Relaxed structures from a DFT study of an O vacancy in amorphous In-Ga oxide (In:Ga = 1:1)

They can include metastable forms and reference structures, such as a clean host or a free molecule. Learned potentials proposed many of the starting structures, and made any amorphous part.

A periodic cell (Ga36In36O107, charge +2), relaxed in r2SCAN:
179
Lattice="13.2311 0 0 0 13.2311 0 0 0 13.2311" pbc="T T T"
O 5.094 1.281 0.025
O 8.044 9.667 0.002
O 6.726 3.847 0.146
O 6.776 6.627 0.126
In 3.061 0.79 0.196
In 11.145 1.107 0.277
Ga 0.942 3.155 0.269
O 9.107 5.068 0.254
O 2.995 11.808 0.398
In 4.751 10.717 0.586
In 10.956 4.255 0.786
O 4.287 8.644 0.805
O 1.802 4.68 0.914
O 12.325 5.704 0.981
O 4.384 5.822 1.032
O 12.547 2.667 1.098
O 9.312 11.767 1.115
O 1.809 7.68 1.23
Ga 0.237 9.069 1.181
Ga 7.651 5.138 1.328
O 12.352 13.139 1.338
O 1.859 1.785 1.546
In 6.054 2.472 1.587
O 6.223 11.72 1.562
O 11.91 10.084 1.755
O 9.744 1.246 1.92
In 5.641 7.419 1.853
Ga 3.32 4.637 1.96
In 7.876 10.396 2.023
In 0.663 6.027 2.276
Ga 3.004 8.753 2.314
O 4.2 3.095 2.382
Ga 12.209 11.719 2.493
O 3.884 0.166 2.556
O 12.861 7.886 2.627
Ga 9.406 12.804 2.649
In 0.131 1.271 2.708
O 7.277 3.826 2.709
O 7.157 6.328 2.724
O 1.426 9.766 2.687
O 3.966 10.386 2.742
O 10.285 4.019 2.796
Ga 11.076 8.643 2.842
O 9.34 9.244 2.879
In 2.422 11.784 2.922
Ga 5.731 12.806 2.939
O 6.618 8.979 3.135
O 6.573 1.202 3.17
Ga 3.252 1.788 3.305
O 10.282 6.927 3.332
O 0.52 12.408 3.322
Ga 10.268 2.301 3.359
O 2.423 5.363 3.419
O 4.076 7.756 3.527
O 7.975 12.036 3.548
O 10.833 12.192 3.72
O 12.759 5.297 3.909
Ga 10.92 5.351 3.91
In 8.406 7.694 3.961
O 11.866 1.762 4.136
O 1.606 2.181 4.075
Ga 6.719 4.933 4.111
Ga 0.39 8.888 4.122
O 11.848 9.374 4.421
In 5.17 9.801 4.405
O 9.233 1.444 4.633
Ga 3.55 6.271 4.557
O 5.432 12.015 4.617
O 4.931 5.012 4.652
Ga 7.425 1.791 4.782
O 1.248 7.358 4.892
O 4.195 1.619 5.012
O 2.656 12.321 5.016
O 7.732 6.067 5.179
In 11.064 0.229 5.431
O 6.917 3.447 5.482
Ga 0.236 5.894 5.452
O 1.11 9.846 5.53
O 10.577 4.84 5.639
In 7.494 11.981 5.567
Ga 4.201 13.078 5.638
O 9.163 8.66 5.726
Ga 1.523 2.76 5.766
In 10.676 10.111 5.869
O 3.96 9.542 6.031
Ga 1.291 11.581 5.982
O 6.914 0.652 6.148
In 4.806 3.392 6.064
O 0.248 4.067 6.247
O 6.74 10.136 6.193
O 12.881 12.419 6.154
O 3.286 6.589 6.349
O 9.562 11.913 6.388
In 8.631 4.822 6.511
In 2.253 8.463 6.595
O 2.82 3.66 6.751
In 11.452 3.399 6.898
O 1.481 1.454 7.107
Ga 7.992 8.914 7.058
O 11.699 1.341 7.171
O 9.413 3.034 7.243
O 13.116 6.509 7.151
O 4.519 12.88 7.426
Ga 0.031 0.391 7.524
In 5.186 9.442 7.649
O 11.639 9.538 7.571
O 6.618 7.944 7.729
O 1.881 11.368 7.76
Ga 12.57 8.043 8.005
O 4.719 2.536 8.084
Ga 3.912 6.23 8.051
In 6.137 0.826 8.159
In 0.737 4.778 8.238
O 8.737 5.968 8.197
Ga 2.828 2.289 8.298
Ga 9.04 11.732 8.251
O 5.438 5.293 8.397
O 1.05 8.766 8.392
O 8.791 9.858 8.421
O 3.807 8.043 8.576
O 7.358 12.338 8.57
O 12.013 4.279 8.787
O 7.136 2.538 8.901
Ga 8.961 2.583 8.926
O 2.338 5.851 9.011
In 3.368 12.243 9.07
O 13.218 12.681 9.096
Ga 0.717 10.894 9.175
In 7.085 6.684 9.333
O 10.488 11.661 9.286
O 1.68 3.276 9.448
Ga 5.815 3.754 9.413
O 4.896 10.569 9.359
O 11.541 7.592 9.455
O 2.634 0.897 9.553
O 9.582 0.998 9.628
In 10.597 9.54 9.592
In 10.18 6.008 9.698
In 2.093 7.814 9.924
In 11.486 0.025 10.098
O 9.605 3.822 10.114
O 12.714 10.053 10.242
O 5.421 0.276 10.264
O 2.159 11.114 10.423
In 6.434 11.688 10.418
O 8.818 7.485 10.474
O 6.986 4.935 10.647
O 12.707 1.64 10.697
Ga 1.35 1.444 10.805
In 11.732 3.5 10.822
O 6.083 7.968 10.766
Ga 4.773 9.24 10.804
O 4.985 3.194 10.969
In 2.197 4.51 11.107
Ga 8.834 0.474 11.258
O 3.166 8.71 11.445
Ga 5.737 1.61 11.543
O 11.098 5.446 11.458
O 3.803 5.751 11.492
O 1.357 6.624 11.481
O 8.148 12.011 11.476
O 10.505 10.057 11.743
O 7.628 1.756 11.758
In 8.483 3.763 11.911
O 5.446 10.576 11.895
O 0.217 4.174 11.955
Ga 12.322 9.843 12.026
O 10.46 13.114 11.983
O 1.512 0.102 12.101
O 2.219 2.559 12.15
In 7.756 7.996 12.126
In 5.556 5.129 12.24
Ga 1.782 11.527 12.195
In 12.712 6.341 12.282
O 10.428 2.813 12.515
Ga 9.25 11.04 12.655
In 3.053 7.135 12.882
O 12.529 8.281 12.948
O 0.514 10.521 13.024

A periodic cell (Ga36In36O107, charge +2), relaxed in HSE06:
179
Lattice="13.2311 0 0 0 13.2311 0 0 0 13.2311" pbc="T T T"
O 5.08 1.29 0.031
O 6.705 3.838 0.148
O 6.744 6.608 0.141
In 3.053 0.798 0.19
In 11.148 1.129 0.27
Ga 0.938 3.165 0.269
O 9.09 5.048 0.265
O 3.026 11.826 0.363
In 4.744 10.71 0.575
In 10.949 4.267 0.798
O 4.288 8.646 0.814
O 1.778 4.675 0.954
O 12.319 5.707 0.981
O 12.551 2.669 1.092
O 4.36 5.832 1.053
O 9.299 11.741 1.096
O 1.806 7.681 1.224
Ga 0.237 9.069 1.186
Ga 7.625 5.139 1.323
O 12.344 13.151 1.32
O 1.867 1.783 1.545
In 6.033 2.477 1.596
O 6.207 11.685 1.574
O 11.92 10.082 1.762
O 9.74 1.234 1.901
In 5.619 7.404 1.874
Ga 3.305 4.644 1.976
In 7.873 10.379 2.018
In 0.652 6.029 2.286
Ga 2.997 8.746 2.315
O 4.186 3.098 2.389
Ga 12.221 11.729 2.467
O 3.87 0.147 2.572
O 12.86 7.887 2.632
Ga 9.412 12.786 2.618
In 0.138 1.27 2.685
O 7.257 3.829 2.696
O 7.146 6.326 2.731
O 1.423 9.755 2.693
O 3.951 10.379 2.749
O 10.296 4.005 2.799
Ga 11.075 8.642 2.849
O 9.327 9.199 2.84
Ga 5.712 12.798 2.928
In 2.428 11.769 2.975
O 6.608 8.973 3.143
O 6.567 1.186 3.153
Ga 3.243 1.778 3.299
Ga 10.266 2.281 3.341
O 0.535 12.419 3.278
O 2.42 5.385 3.432
O 10.293 6.923 3.367
O 4.067 7.752 3.529
O 7.993 12.016 3.531
O 10.844 12.203 3.686
Ga 10.923 5.337 3.914
O 12.758 5.3 3.912
In 8.407 7.675 3.951
O 11.866 1.736 4.093
O 1.607 2.167 4.077
Ga 6.726 4.909 4.118
Ga 0.377 8.892 4.132
O 11.836 9.387 4.422
In 5.164 9.8 4.4
O 9.234 1.443 4.622
Ga 3.571 6.26 4.563
O 5.434 12.002 4.608
O 4.942 5.005 4.665
Ga 7.424 1.767 4.775
O 1.195 7.366 4.94
O 4.2 1.6 5.002
O 2.661 12.307 5.048
O 7.76 6.036 5.166
In 11.084 0.217 5.393
O 6.902 3.416 5.465
Ga 0.205 5.886 5.471
O 1.139 9.856 5.513
In 7.507 11.964 5.534
O 10.6 4.831 5.646
Ga 4.215 13.07 5.638
O 9.136 8.658 5.718
Ga 1.53 2.759 5.762
In 10.661 10.073 5.885
In 4.812 3.359 6.044
O 3.979 9.512 6.032
Ga 1.295 11.573 6.014
O 6.925 0.619 6.139
O 12.902 12.434 6.148
O 6.742 10.153 6.215
O 0.261 4.061 6.25
O 3.292 6.593 6.345
O 9.566 11.892 6.364
In 8.672 4.86 6.527
In 2.253 8.456 6.578
O 2.842 3.639 6.734
In 11.454 3.399 6.917
O 11.691 1.345 7.116
O 1.475 1.47 7.113
Ga 7.993 8.937 7.069
O 13.037 6.458 7.168
O 9.415 3.077 7.27
O 4.527 12.888 7.43
Ga 0.02 0.416 7.506
O 11.689 9.547 7.545
In 5.183 9.429 7.655
O 6.638 7.97 7.767
O 1.877 11.368 7.79
Ga 3.909 6.226 8.046
Ga 12.57 8.023 8.005
O 4.73 2.527 8.07
In 6.155 0.818 8.155
In 0.74 4.762 8.237
O 8.727 5.974 8.222
Ga 9.047 11.749 8.229
Ga 2.839 2.29 8.295
O 5.429 5.297 8.424
O 1.068 8.678 8.36
O 8.851 9.874 8.397
O 3.826 8.03 8.586
O 7.378 12.349 8.599
O 12.05 4.213 8.791
O 7.134 2.53 8.903
Ga 8.954 2.622 8.946
O 2.335 5.842 8.998
In 3.387 12.258 9.072
O 13.204 12.736 9.094
Ga 0.724 10.984 9.216
O 10.512 11.721 9.243
In 7.058 6.67 9.348
O 1.707 3.285 9.448
Ga 5.81 3.741 9.411
O 11.48 7.642 9.43
O 4.907 10.57 9.356
O 2.635 0.9 9.55
In 10.669 9.625 9.548
O 9.579 1.036 9.638
In 10.138 6.063 9.743
In 2.105 7.795 9.91
In 11.475 0.086 10.094
O 9.599 3.851 10.14
O 12.755 10.061 10.231
O 5.434 0.272 10.271
O 2.173 11.163 10.436
In 6.436 11.693 10.429
O 8.74 7.428 10.525
O 12.711 1.672 10.699
O 6.969 4.915 10.656
Ga 1.353 1.459 10.803
In 11.733 3.528 10.828
O 6.049 7.949 10.779
Ga 4.766 9.242 10.795
O 4.985 3.179 10.963
In 2.183 4.513 11.108
Ga 8.832 0.476 11.255
O 11.138 5.481 11.428
O 3.163 8.699 11.428
O 3.783 5.723 11.54
O 1.359 6.629 11.473
O 8.162 12.007 11.467
Ga 5.739 1.608 11.551
O 10.535 10.1 11.708
O 7.629 1.754 11.765
In 8.475 3.757 11.923
O 5.46 10.562 11.892
O 0.221 4.19 11.961
Ga 12.338 9.848 12.019
O 10.47 13.164 11.969
O 1.508 0.123 12.106
In 7.693 7.984 12.145
O 2.209 2.573 12.153
In 5.547 5.108 12.235
Ga 1.783 11.552 12.208
In 12.731 6.347 12.299
O 10.443 2.846 12.525
Ga 9.242 11.009 12.643
In 3.05 7.146 12.881
O 12.544 8.291 12.94
O 0.521 10.528 13.016
O 8.052 9.643 13.228

A periodic cell (Ga36In36O107, charge +2), relaxed in r2SCAN:
179
Lattice="13.2311 0 0 0 13.2311 0 0 0 13.2311" pbc="T T T"
O 8.118 9.605 0.021
In 3.028 0.817 0.126
Ga 0.763 3.387 0.083
O 6.735 6.605 0.143
O 6.697 3.804 0.159
In 11.221 1.086 0.31
O 9.053 5.08 0.261
O 3.032 11.803 0.325
In 4.783 10.739 0.606
In 10.899 4.303 0.781
O 4.294 8.648 0.804
O 1.789 4.629 0.949
O 12.434 5.582 0.865
O 12.681 2.589 1.083
O 4.367 5.789 1.059
O 9.33 11.741 1.128
O 1.807 7.669 1.218
Ga 0.223 9.088 1.163
Ga 7.589 5.135 1.335
O 12.341 13.098 1.475
In 6.006 2.423 1.617
O 6.317 11.655 1.554
O 11.88 10.075 1.757
O 2.014 0.891 1.917
O 9.792 1.229 1.943
In 5.607 7.41 1.883
Ga 3.31 4.598 1.993
In 7.909 10.343 2.026
O 4.081 2.975 2.284
In 0.667 6.034 2.263
Ga 2.984 8.797 2.289
O 4.22 0.088 2.644
O 12.846 7.87 2.592
O 1.398 9.789 2.61
Ga 12.193 11.657 2.616
O 7.198 3.849 2.708
O 7.153 6.348 2.739
O 3.924 10.424 2.715
In 2.434 11.961 2.742
Ga 9.415 12.784 2.651
In 0.147 1.208 2.804
O 10.314 4.005 2.787
Ga 11.072 8.631 2.845
O 9.355 9.287 3
Ga 5.975 12.751 2.996
O 6.716 1.223 3.18
O 6.61 8.971 3.158
Ga 3.291 1.613 3.316
O 10.248 6.912 3.281
Ga 10.299 2.292 3.377
O 2.408 5.367 3.424
O 4.042 7.787 3.525
O 0.483 12.242 3.529
O 7.951 12.067 3.567
O 10.779 12.157 3.791
O 12.74 5.328 3.896
Ga 10.902 5.359 3.913
O 1.645 2.262 4.033
In 8.393 7.701 4.003
Ga 6.698 4.956 4.121
Ga 0.411 8.904 4.072
O 11.886 1.762 4.184
O 11.866 9.356 4.414
In 5.129 9.822 4.375
O 4.899 5.014 4.63
Ga 3.523 6.295 4.554
O 9.278 1.497 4.694
O 5.509 11.966 4.68
Ga 7.46 1.81 4.82
O 1.253 7.375 4.872
O 2.674 12.411 4.913
O 4.226 1.614 5.029
O 7.71 6.078 5.202
Ga 0.238 5.916 5.436
In 11.02 0.243 5.484
O 6.916 3.469 5.5
O 1.141 9.879 5.456
O 10.546 4.825 5.626
In 7.502 11.962 5.629
Ga 4.235 13.053 5.601
Ga 1.526 2.792 5.733
Ga 1.216 11.662 5.741
O 9.21 8.606 5.781
In 10.678 10.116 5.842
O 3.985 9.572 6.047
In 4.794 3.395 6.053
O 6.956 0.661 6.175
O 0.238 4.086 6.23
O 6.796 10.101 6.242
O 12.81 12.421 6.165
O 3.276 6.624 6.349
O 9.557 11.899 6.416
In 8.607 4.81 6.519
In 2.258 8.524 6.561
O 2.811 3.68 6.751
In 11.444 3.394 6.887
O 1.472 1.47 7.07
O 13.112 6.517 7.138
Ga 8.027 8.883 7.102
O 11.705 1.351 7.219
O 9.408 3.035 7.264
O 4.532 12.871 7.402
Ga 0.049 0.376 7.515
O 11.647 9.548 7.555
O 1.792 11.458 7.634
In 5.224 9.44 7.655
O 6.633 7.923 7.756
Ga 3.898 6.252 8.047
Ga 12.571 8.049 7.989
O 4.711 2.536 8.073
In 6.131 0.825 8.163
In 0.728 4.78 8.22
O 8.719 5.951 8.207
Ga 2.822 2.278 8.267
Ga 9.039 11.718 8.277
O 5.41 5.294 8.409
O 1.055 8.794 8.352
O 8.804 9.845 8.471
O 3.814 8.056 8.586
O 7.359 12.329 8.573
O 11.998 4.294 8.774
O 7.118 2.543 8.917
Ga 8.941 2.58 8.94
O 2.322 5.861 9.02
In 3.316 12.223 8.97
Ga 0.689 10.91 9.082
O 13.226 12.72 9.12
O 10.514 11.683 9.273
O 1.684 3.262 9.437
Ga 5.783 3.748 9.412
In 7.063 6.658 9.355
O 4.899 10.577 9.36
O 2.637 0.894 9.534
O 11.554 7.59 9.456
In 10.631 9.562 9.58
O 9.572 1.008 9.66
In 10.165 6.021 9.694
In 2.095 7.881 9.912
In 11.482 0.057 10.095
O 9.583 3.817 10.134
O 12.735 10.046 10.206
O 5.448 0.298 10.258
O 2.146 11.089 10.337
In 6.434 11.704 10.427
O 8.79 7.444 10.494
O 12.693 1.671 10.731
O 6.955 4.91 10.666
Ga 1.333 1.44 10.774
In 11.678 3.51 10.789
O 6.064 7.95 10.783
Ga 4.788 9.256 10.808
O 4.932 3.192 10.966
In 2.244 4.556 11.009
Ga 8.845 0.474 11.299
O 3.171 8.755 11.45
Ga 5.736 1.621 11.538
O 11.057 5.456 11.473
O 3.809 5.777 11.499
O 1.365 6.691 11.467
O 8.164 12.007 11.491
O 10.528 10.092 11.719
O 7.627 1.754 11.778
O 0.226 4.283 11.763
In 8.457 3.755 11.928
O 5.5 10.562 11.911
O 1.514 0.078 12.04
Ga 12.339 9.873 11.997
O 10.49 13.143 12.005
In 7.729 7.964 12.139
Ga 1.816 11.501 12.127
O 2.12 2.563 12.229
In 12.687 6.411 12.194
In 5.529 5.097 12.27
O 10.463 2.821 12.564
Ga 9.259 11.018 12.664
In 3.058 7.168 12.876
O 12.495 8.308 12.939
O 0.532 10.53 12.986
O 5.062 1.279 13.228

A periodic cell (Ga36In36O107, charge +2), relaxed in HSE06:
179
Lattice="13.2311 0 0 0 13.2311 0 0 0 13.2311" pbc="T T T"
O 5.059 1.29 0.003
O 8.108 9.591 0.012
In 3.031 0.841 0.114
Ga 0.764 3.384 0.085
O 6.684 3.803 0.158
O 6.707 6.593 0.152
In 11.201 1.122 0.291
O 9.038 5.073 0.262
O 3.036 11.829 0.34
In 4.759 10.733 0.605
In 10.888 4.325 0.786
O 4.285 8.649 0.812
O 12.418 5.598 0.871
O 1.764 4.616 0.985
O 12.671 2.598 1.067
O 4.345 5.8 1.07
O 9.306 11.721 1.109
O 1.798 7.664 1.214
Ga 0.218 9.077 1.181
Ga 7.571 5.141 1.329
O 12.327 13.118 1.401
In 6.005 2.435 1.623
O 6.285 11.626 1.572
O 11.883 10.067 1.76
O 2.037 0.994 1.882
O 9.768 1.226 1.914
In 5.585 7.399 1.895
Ga 3.298 4.604 1.998
In 7.895 10.334 2.02
O 4.105 3.002 2.314
In 0.654 6.031 2.274
Ga 2.968 8.781 2.297
Ga 12.205 11.682 2.541
O 12.837 7.865 2.605
O 1.387 9.759 2.638
Ga 9.413 12.778 2.616
O 4.183 0.07 2.686
In 0.16 1.207 2.747
O 7.2 3.852 2.696
O 7.133 6.345 2.741
O 3.901 10.411 2.719
O 10.326 3.996 2.784
In 2.447 11.958 2.78
Ga 11.065 8.629 2.854
O 9.331 9.242 2.954
Ga 5.952 12.746 2.993
O 6.697 1.212 3.17
O 6.592 8.97 3.165
Ga 3.284 1.633 3.307
Ga 10.297 2.275 3.347
O 10.251 6.907 3.312
O 2.407 5.382 3.428
O 0.5 12.292 3.408
O 4.033 7.774 3.524
O 7.957 12.058 3.546
O 10.8 12.178 3.729
Ga 10.905 5.346 3.915
O 12.738 5.329 3.903
O 1.643 2.241 4.046
In 8.387 7.682 3.99
O 11.89 1.732 4.113
Ga 6.705 4.93 4.125
Ga 0.393 8.906 4.096
O 11.846 9.36 4.421
In 5.11 9.82 4.364
O 4.914 5.004 4.647
Ga 3.543 6.276 4.557
O 9.285 1.489 4.672
O 5.512 11.949 4.676
Ga 7.47 1.788 4.812
O 1.21 7.376 4.911
O 4.223 1.595 5.026
O 2.677 12.359 4.957
O 7.734 6.047 5.185
In 11.069 0.22 5.417
O 6.909 3.439 5.484
Ga 0.214 5.906 5.455
O 1.141 9.866 5.487
O 10.565 4.82 5.633
In 7.519 11.945 5.593
Ga 4.24 13.042 5.602
Ga 1.536 2.787 5.735
O 9.17 8.606 5.771
In 10.664 10.063 5.871
Ga 1.279 11.618 5.869
In 4.803 3.361 6.037
O 3.997 9.525 6.042
O 12.878 12.44 6.144
O 6.974 0.629 6.164
O 0.252 4.079 6.234
O 3.273 6.604 6.342
O 6.796 10.13 6.284
O 9.57 11.87 6.385
In 8.64 4.844 6.531
In 2.258 8.491 6.562
O 2.835 3.659 6.742
In 11.442 3.395 6.897
O 11.696 1.351 7.137
O 1.472 1.486 7.086
Ga 8.021 8.906 7.117
O 13.057 6.475 7.158
O 9.409 3.074 7.283
O 4.536 12.88 7.409
Ga 0.035 0.411 7.495
O 11.683 9.542 7.545
In 5.214 9.429 7.657
O 1.837 11.424 7.709
O 6.643 7.946 7.79
Ga 3.896 6.233 8.037
Ga 12.577 8.03 8.004
O 4.726 2.528 8.063
In 6.152 0.814 8.152
In 0.731 4.76 8.218
O 8.71 5.957 8.228
Ga 2.837 2.281 8.267
O 1.071 8.714 8.347
Ga 9.05 11.729 8.25
O 5.407 5.295 8.434
O 8.857 9.858 8.452
O 3.821 8.034 8.574
O 7.385 12.346 8.607
O 12.032 4.231 8.77
O 7.119 2.529 8.918
Ga 8.937 2.611 8.952
O 2.324 5.84 9.011
In 3.361 12.248 9.012
O 13.216 12.762 9.103
Ga 0.715 10.988 9.154
O 10.531 11.731 9.24
O 1.705 3.267 9.44
Ga 5.785 3.734 9.408
In 7.039 6.651 9.367
O 11.506 7.632 9.447
O 4.913 10.572 9.36
O 2.641 0.902 9.536
In 10.689 9.631 9.552
O 9.578 1.04 9.657
In 10.127 6.073 9.731
In 2.115 7.845 9.9
In 11.479 0.099 10.091
O 9.579 3.842 10.152
O 12.765 10.072 10.213
O 5.45 0.285 10.262
O 2.169 11.148 10.384
In 6.439 11.705 10.437
O 8.724 7.404 10.536
O 12.697 1.699 10.717
O 6.942 4.898 10.672
Ga 1.336 1.466 10.769
In 11.678 3.537 10.789
O 6.041 7.948 10.794
Ga 4.783 9.265 10.812
O 4.944 3.177 10.96
In 2.226 4.56 11.012
Ga 8.844 0.474 11.279
O 11.089 5.488 11.444
O 3.172 8.732 11.431
Ga 5.742 1.615 11.541
O 3.788 5.746 11.543
O 1.366 6.686 11.461
O 8.172 12.005 11.484
O 10.548 10.123 11.699
O 7.631 1.752 11.773
O 0.223 4.291 11.775
In 8.449 3.754 11.931
O 5.485 10.573 11.913
O 1.52 0.112 12.047
Ga 12.348 9.881 12.005
O 10.493 13.189 11.982
O 2.12 2.587 12.219
In 12.703 6.414 12.212
In 7.678 7.956 12.156
Ga 1.805 11.54 12.168
In 5.522 5.079 12.262
O 10.468 2.863 12.563
Ga 9.245 10.993 12.652
In 3.053 7.173 12.876
O 12.516 8.315 12.931
O 0.53 10.54 12.998

A periodic cell (Ga36In36O107, charge +2), relaxed in r2SCAN:
179
Lattice="13.2311 0 0 0 13.2311 0 0 0 13.2311" pbc="T T T"
O 5.117 1.313 0.042
O 8.289 9.558 0.148
Ga 0.744 3.637 0.17
O 6.748 3.804 0.206
O 6.83 6.613 0.224
In 3.113 0.821 0.273
In 11.158 1.073 0.347
O 9.137 5.051 0.328
O 3.107 11.754 0.401
In 4.884 10.668 0.621
O 12.72 5.383 0.664
In 10.985 4.331 0.911
O 4.405 8.588 0.875
O 1.954 4.712 1.02
O 12.722 2.622 1.122
Ga 0.286 9.102 1.095
O 4.518 5.763 1.204
O 1.901 7.635 1.238
O 9.404 11.769 1.247
Ga 7.667 5.106 1.401
O 12.284 13.122 1.545
O 11.874 10.043 1.595
O 6.385 11.61 1.602
In 6.028 2.417 1.685
O 1.991 0.809 2.023
In 5.72 7.388 2.011
O 9.807 1.27 2.057
Ga 3.422 4.588 2.13
In 8 10.336 2.143
In 0.768 6.037 2.286
Ga 3.071 8.765 2.33
O 4.096 2.918 2.382
O 12.914 7.876 2.537
O 1.473 9.814 2.49
O 4.259 0.109 2.561
Ga 12.088 11.596 2.586
In 2.515 11.929 2.634
In 0.116 1.296 2.823
O 7.232 3.823 2.764
O 7.279 6.318 2.828
Ga 11.159 8.614 2.811
O 4.001 10.384 2.761
Ga 9.396 12.851 2.798
O 10.387 4.047 2.886
Ga 5.963 12.719 3.026
O 6.773 1.165 3.204
O 10.346 6.891 3.249
O 6.721 8.938 3.241
O 9.488 9.36 3.218
Ga 3.252 1.566 3.434
O 0.457 12.17 3.419
Ga 10.32 2.344 3.514
O 2.508 5.371 3.532
O 4.133 7.777 3.604
O 7.966 12.025 3.679
O 12.865 5.265 3.86
O 10.775 12.12 3.918
Ga 0.504 8.992 4.009
O 1.607 2.38 4.076
Ga 11.031 5.396 4.078
In 8.527 7.65 4.082
Ga 6.798 4.922 4.208
O 12.008 9.652 4.189
O 11.875 1.696 4.292
In 5.173 9.758 4.451
O 4.995 5.002 4.726
Ga 3.591 6.302 4.69
O 5.479 11.924 4.698
O 9.273 1.421 4.754
O 1.383 7.511 4.784
O 2.633 12.545 4.806
Ga 7.449 1.718 4.874
O 4.337 1.482 5.027
Ga 0.975 11.82 5.174
O 7.926 5.969 5.255
O 1.246 10.046 5.332
Ga 0.158 6.241 5.371
In 10.572 10.259 5.485
O 6.986 3.397 5.556
O 10.659 4.447 5.609
In 10.971 0.288 5.702
Ga 1.307 3.263 5.664
In 7.422 11.909 5.748
Ga 4.198 12.951 5.678
O 11.839 7.086 5.828
O 9.274 8.641 5.864
In 4.848 3.281 6.032
O 3.952 9.577 6.103
O 6.742 9.998 6.224
O 12.906 12.553 6.193
O 6.903 0.613 6.255
O 0.542 4.829 6.46
O 3.35 6.664 6.464
O 9.507 11.889 6.478
O 2.855 3.31 6.646
In 8.764 4.625 6.55
In 2.16 8.605 6.596
O 0.29 2.279 6.861
In 11.692 3.285 7.109
Ga 7.998 8.867 7.112
O 11.872 9.869 7.246
O 9.602 2.924 7.395
Ga 12.058 8.018 7.356
O 4.51 12.552 7.464
Ga 0.171 0.518 7.55
O 11.499 0.998 7.71
O 0.643 7.586 7.722
In 5.145 9.213 7.693
O 2.082 0.431 7.825
O 6.662 7.817 7.774
Ga 2.847 2.127 8.087
O 4.739 2.396 8.091
O 1.583 10.218 8.1
Ga 3.789 6.176 8.216
In 6.082 0.675 8.257
O 8.652 5.712 8.299
Ga 9.09 11.652 8.35
O 5.41 5.279 8.531
O 8.672 9.813 8.534
Ga 12.963 10.733 8.499
In 0.629 5.634 8.595
O 7.357 12.21 8.59
O 3.58 7.992 8.74
In 2.882 11.851 8.687
O 7.129 2.46 8.943
O 12.056 4.515 8.857
O 11.109 7.631 8.88
Ga 8.952 2.445 8.998
O 2.577 5.019 8.987
O 13.217 12.49 9.034
O 10.619 11.412 9.309
Ga 5.811 3.679 9.404
In 7.053 6.553 9.382
O 5.008 10.301 9.413
O 9.397 0.76 9.623
In 10.197 5.893 9.631
O 2.109 2.379 9.757
In 10.196 9.239 9.85
In 11.413 0.061 9.852
In 1.72 8.732 9.867
O 12.921 9.682 10.087
O 9.675 3.643 10.205
O 5.52 0.233 10.355
O 0.859 6.859 10.369
In 6.387 11.549 10.439
O 8.847 7.569 10.539
O 2.534 10.869 10.482
O 7.037 4.824 10.74
O 12.613 1.593 10.778
Ga 4.692 9.053 10.825
In 11.762 3.533 10.86
In 2.676 4.042 10.904
O 5.976 7.679 10.89
O 4.908 3.144 10.957
Ga 1.193 1.47 11.082
Ga 8.797 0.34 11.335
O 11.145 5.514 11.418
O 3.082 8.545 11.542
O 8.159 11.854 11.538
Ga 5.792 1.59 11.584
O 0.489 4.284 11.604
O 3.733 5.583 11.716
O 7.675 1.704 11.843
O 10.621 10.043 11.787
O 1.923 0.021 11.855
Ga 12.449 9.817 11.878
In 8.536 3.692 12.011
In 12.92 6.364 11.986
O 5.606 10.272 11.954
O 10.476 13.113 11.999
Ga 1.994 11.438 12.118
In 7.651 8.045 12.18
In 5.637 5.169 12.308
O 2.047 2.49 12.514
O 10.558 2.867 12.647
O 12.758 8.244 12.815
Ga 9.364 11.028 12.768
O 0.567 10.587 12.889
In 3.227 7.069 13.011
